Relaxed crystal structures

CuC2N3 (Cmcm), relaxed in rev-vdW-DF2:
{"group": "Cmcm", "cell": {"a": 3.473, "b": 5.93, "c": 15.848}, "sites": [["Cu", "4a", 0, 0, 0], ["C", "8f", 0, 0.1649, 0.1771], ["N", "4c", 0, 0.2614, 0.25], ["N", "8f", 0, 0.1032, 0.1067]]}

Y2CSe (R-3m), relaxed in rev-vdW-DF2:
{"group": "R-3m", "cell": {"a": 3.75, "c": 19.606}, "sites": [["Y", "6c", 0, 0, 0.2654], ["C", "3a", 0, 0, 0], ["Se", "3b", 0, 0, 0.5]]}

YAlCO (P63mc), relaxed in rev-vdW-DF2:
{"group": "P6_3mc", "cell": {"a": 3.437, "c": 10.472}, "sites": [["Y", "2b", "1/3", "2/3", 0], ["Al", "2a", 0, 0, 0.2196], ["C", "2b", "1/3", "2/3", 0.6485], ["O", "2a", 0, 0, 0.3925]]}

YAlCO (R-3m), relaxed in rev-vdW-DF2:
{"group": "R-3m", "cell": {"a": 3.528, "c": 29.55}, "sites": [["Y", "6c", 0, 0, 0.1126], ["O", "6c", 0, 0, 0.1947], ["C", "6c", 0, 0, 0.2901], ["Al", "6c", 0, 0, 0.3622]]}

ScAlCO (R-3m), relaxed in rev-vdW-DF2:
{"group": "R-3m", "cell": {"a": 3.383, "c": 28.369}, "sites": [["Sc", "6c", 0, 0, 0.1148], ["O", "6c", 0, 0, 0.1944], ["C", "6c", 0, 0, 0.2873], ["Al", "6c", 0, 0, 0.3646]]}

ScAlCO (P63mc), relaxed in rev-vdW-DF2:
{"group": "P6_3mc", "cell": {"a": 3.244, "c": 10.2}, "sites": [["Sc", "2b", "1/3", "2/3", 0], ["Al", "2a", 0, 0, 0.2161], ["C", "2b", "1/3", "2/3", 0.6371], ["O", "2a", 0, 0, 0.3934]]}

MgCN2 (R-3m), relaxed in rev-vdW-DF2:
{"group": "R-3m", "cell": {"a": 3.271, "c": 14.193}, "sites": [["Mg", "3a", 0, 0, 0], ["C", "3b", 0, 0, 0.5], ["N", "6c", 0, 0, 0.4133]]}

ScAl2CON (R-3m), relaxed in rev-vdW-DF2:
{"group": "R-3m", "cell": {"a": 3.231, "c": 44.592}, "sites": [["Sc", "3a", 0, 0, 0], ["Sc", "3b", 0, 0, 0.5], ["Al", "6c", 0, 0, 0.1176], ["Al", "6c", 0, 0, 0.2685], ["C", "6c", 0, 0, 0.1992], ["O", "6c", 0, 0, 0.3104], ["N", "6c", 0, 0, 0.0737]]}

ScAl2CON (P3m1), relaxed in rev-vdW-DF2:
{"group": "P3m1", "cell": {"a": 3.209, "c": 7.783}, "sites": [["Sc", "1a", 0, 0, 0], ["O", "1c", "2/3", "1/3", 0.1629], ["Al", "1c", "2/3", "1/3", 0.3858], ["C", "1a", 0, 0, 0.5073], ["Al", "1b", "1/3", "2/3", 0.6431], ["N", "1b", "1/3", "2/3", 0.8714]]}
